Relaxed surfaces of SnTi3N2 (P63/mmc)

Miller indices refer to the conventional cell with roughly a = 3.1 Å, c = 18.5 Å. A slab's termination, or an adsorbate's site, needn't be the most stable one. Unless it was free, the lattice is the bulk crystal's, which may come from another functional.

A (10-10) slab (16 N, 8 Sn and 24 Ti atoms), relaxed in r2SCAN with the first 24 atoms held:
48
Lattice="3.0635 0 0 0 18.6277 0 0 0 27.9655" pbc="T T F"
N 1.532 1.226 11.772
N 1.532 8.088 11.772
Ti 1.532 11.647 11.772
Ti 1.532 16.294 11.772
Ti 0 0 12.656
Sn 0 4.657 12.656
Ti 0 9.314 12.656
Sn 0 13.971 12.656
Ti 1.532 2.333 13.541
Ti 1.532 6.98 13.541
N 1.532 10.539 13.541
N 1.532 17.402 13.541
N 0 1.226 14.425
N 0 8.088 14.425
Ti 0 11.647 14.425
Ti 0 16.294 14.425
Ti 1.532 0 15.309
Sn 1.532 4.657 15.309
Ti 1.532 9.314 15.309
Sn 1.532 13.971 15.309
Ti 0 2.333 16.194
Ti 0 6.98 16.194
N 0 10.539 16.194
N 0 17.402 16.194
Sn 0 4.657 7.117
Ti 1.532 2.286 8.441
Ti 1.532 7.028 8.441
N 0 1.144 9.118
N 0 8.17 9.118
Sn 1.532 4.657 9.894
Ti 1.532 0.045 10.151
Ti 1.532 9.269 10.151
Ti 0 2.369 10.91
Ti 0 6.945 10.91
N 0 10.596 10.9
N 0 17.346 10.9
N 1.532 1.282 17.065
N 1.532 8.032 17.065
Ti 1.532 11.683 17.056
Ti 1.532 16.258 17.056
Ti 0 9.359 17.814
Ti 0 18.583 17.814
Sn 0 13.971 18.071
N 1.532 10.458 18.848
N 1.532 17.483 18.848
Ti 0 11.6 19.525
Ti 0 16.342 19.525
Sn 1.532 13.971 20.848

A (10-10) slab with Ti2 beyond the crystal's formula (16 N, 8 Sn and 26 Ti atoms), relaxed in r2SCAN:
50
Lattice="3.0635 0 0 0 18.6277 0 0 0 25.3124" pbc="T T F"
Sn 0 4.657 7.128
Ti 0 0.089 7.647
Ti 0 9.225 7.647
Ti 1.532 2.412 8.281
Ti 1.532 6.902 8.281
N 1.532 10.437 8.254
N 1.532 17.504 8.254
Ti 0 11.53 9.132
Ti 0 16.412 9.132
N 0 1.34 9.218
N 0 7.974 9.218
Sn 1.532 13.971 9.385
Sn 1.532 4.657 10.017
Ti 1.532 0.093 10.086
Ti 1.532 9.221 10.086
N 0 10.506 10.888
N 0 17.435 10.888
Ti 0 2.381 10.987
Ti 0 6.932 10.987
Ti 1.532 11.67 11.701
Ti 1.532 16.271 11.701
N 1.532 1.274 11.852
N 1.532 8.039 11.852
Sn 0 13.971 12.391
Ti 0 0 12.656
Ti 0 9.314 12.656
Sn 0 4.657 12.922
N 1.532 10.588 13.46
N 1.532 17.353 13.46
Ti 1.532 2.356 13.611
Ti 1.532 6.958 13.611
Ti 0 11.695 14.326
Ti 0 16.246 14.326
N 0 1.192 14.424
N 0 8.121 14.424
Ti 1.532 9.407 15.226
Ti 1.532 18.534 15.226
Sn 1.532 13.971 15.295
Sn 1.532 4.657 15.927
N 0 10.654 16.095
N 0 17.288 16.095
Ti 0 2.216 16.18
Ti 0 7.098 16.18
Ti 1.532 11.725 17.031
Ti 1.532 16.216 17.031
N 1.532 1.123 17.058
N 1.532 8.19 17.058
Ti 0 9.403 17.666
Ti 0 18.539 17.666
Sn 0 13.971 18.185

A (10-10) slab with Sn2Ti4 beyond the crystal's formula (32 N, 18 Sn and 52 Ti atoms), relaxed in r2SCAN:
102
Lattice="3.0635 0 0 0 37.2554 0 0 0 25.3124" pbc="T T F"
Sn 0 4.673 7.145
Sn 0 13.967 7.061
Sn 0 23.271 7.068
Ti 0 9.231 7.647
Ti 0 18.688 7.624
Ti 0 27.864 7.627
Ti 0 0.107 7.651
Ti 1.532 25.532 8.244
N 1.532 29.072 8.238
Ti 1.532 2.428 8.292
Ti 1.532 6.918 8.295
N 1.532 10.429 8.266
N 1.532 17.499 8.251
Ti 1.532 21.01 8.251
N 1.532 36.147 8.252
Ti 0 11.553 9.079
Ti 0 16.383 9.078
Ti 0 30.157 9.127
Ti 0 35.049 9.126
N 0 1.354 9.227
N 0 7.988 9.229
N 0 19.945 9.191
N 0 26.602 9.185
Sn 1.532 32.606 9.365
Sn 1.532 13.968 9.723
Sn 1.532 23.273 9.926
Sn 1.532 4.672 10.038
Ti 1.532 0.104 10.09
Ti 1.532 9.235 10.097
Ti 1.532 18.711 10.075
Ti 1.532 27.84 10.066
N 0 10.541 10.886
N 0 17.409 10.877
N 0 29.122 10.879
N 0 36.069 10.887
Ti 0 2.391 10.997
Ti 0 6.955 10.998
Ti 0 20.99 10.959
Ti 0 25.551 10.952
Ti 1.532 11.685 11.714
Ti 1.532 16.268 11.709
Ti 1.532 30.284 11.692
Ti 1.532 34.899 11.691
N 1.532 19.89 11.842
N 1.532 26.661 11.831
N 1.532 1.278 11.858
N 1.532 8.056 11.867
Sn 0 32.591 12.37
Sn 0 13.978 12.562
Ti 0 27.934 12.635
Ti 0 0 12.656
Ti 0 9.322 12.678
Ti 0 18.628 12.656
Sn 0 23.277 12.751
Sn 0 4.664 12.943
N 1.532 29.199 13.445
N 1.532 10.595 13.482
N 1.532 17.365 13.47
N 1.532 35.977 13.454
Ti 1.532 2.356 13.621
Ti 1.532 6.972 13.62
Ti 1.532 20.987 13.603
Ti 1.532 25.57 13.598
Ti 0 30.3 14.314
Ti 0 34.864 14.315
N 0 1.186 14.426
N 0 8.133 14.433
Ti 0 11.705 14.36
Ti 0 16.265 14.354
N 0 19.846 14.436
N 0 26.715 14.426
Ti 1.532 9.416 15.246
Ti 1.532 18.545 15.238
Ti 1.532 28.021 15.215
Ti 1.532 37.152 15.222
Sn 1.532 32.584 15.275
Sn 1.532 13.983 15.387
Sn 1.532 23.287 15.59
Sn 1.532 4.649 15.947
N 0 10.653 16.127
N 0 17.311 16.121
N 0 29.267 16.083
N 0 35.901 16.086
Ti 0 2.206 16.186
Ti 0 7.098 16.185
Ti 0 20.872 16.235
Ti 0 25.702 16.234
N 1.532 26.826 17.047
Ti 1.532 30.337 17.017
Ti 1.532 34.827 17.02
N 1.532 1.108 17.06
N 1.532 8.184 17.074
Ti 1.532 11.723 17.069
Ti 1.532 16.245 17.062
N 1.532 19.756 17.061
Ti 0 9.391 17.686
Ti 0 18.568 17.689
Ti 0 28.024 17.665
Ti 0 37.148 17.661
Sn 0 13.984 18.244
Sn 0 32.583 18.167
Sn 0 23.289 18.251

A (10-10) slab with Sn2Ti2 beyond the crystal's formula (16 N, 10 Sn and 26 Ti atoms), relaxed in r2SCAN:
52
Lattice="3.0635 0 0 0 18.6277 0 0 0 25.3124" pbc="T T F"
Sn 0 4.657 7.082
Sn 0 13.971 7.055
Ti 0 0.07 7.628
Ti 0 9.244 7.628
Ti 1.532 2.393 8.259
Ti 1.532 6.921 8.259
N 1.532 10.435 8.251
N 1.532 17.507 8.251
Ti 0 11.554 9.075
Ti 0 16.388 9.075
N 0 1.326 9.197
N 0 7.988 9.197
Sn 1.532 13.971 9.715
Sn 1.532 4.657 9.937
Ti 1.532 0.088 10.077
Ti 1.532 9.226 10.077
N 0 10.529 10.876
N 0 17.412 10.876
Ti 0 2.369 10.965
Ti 0 6.945 10.965
Ti 1.532 11.675 11.705
Ti 1.532 16.267 11.705
N 1.532 1.265 11.846
N 1.532 8.048 11.846
Sn 0 13.971 12.551
Ti 0 0 12.656
Ti 0 9.314 12.656
Sn 0 4.657 12.761
N 1.532 10.579 13.467
N 1.532 17.362 13.467
Ti 1.532 2.361 13.608
Ti 1.532 6.953 13.608
Ti 0 11.683 14.347
Ti 0 16.258 14.347
N 0 1.215 14.436
N 0 8.098 14.436
Ti 1.532 9.401 15.235
Ti 1.532 18.54 15.235
Sn 1.532 13.971 15.375
Sn 1.532 4.657 15.598
N 0 10.639 16.116
N 0 17.302 16.116
Ti 0 2.24 16.237
Ti 0 7.074 16.237
N 1.532 1.121 17.062
N 1.532 8.193 17.062
Ti 1.532 11.707 17.053
Ti 1.532 16.234 17.053
Ti 0 9.384 17.685
Ti 0 18.558 17.685
Sn 0 13.971 18.231
Sn 0 4.657 18.257
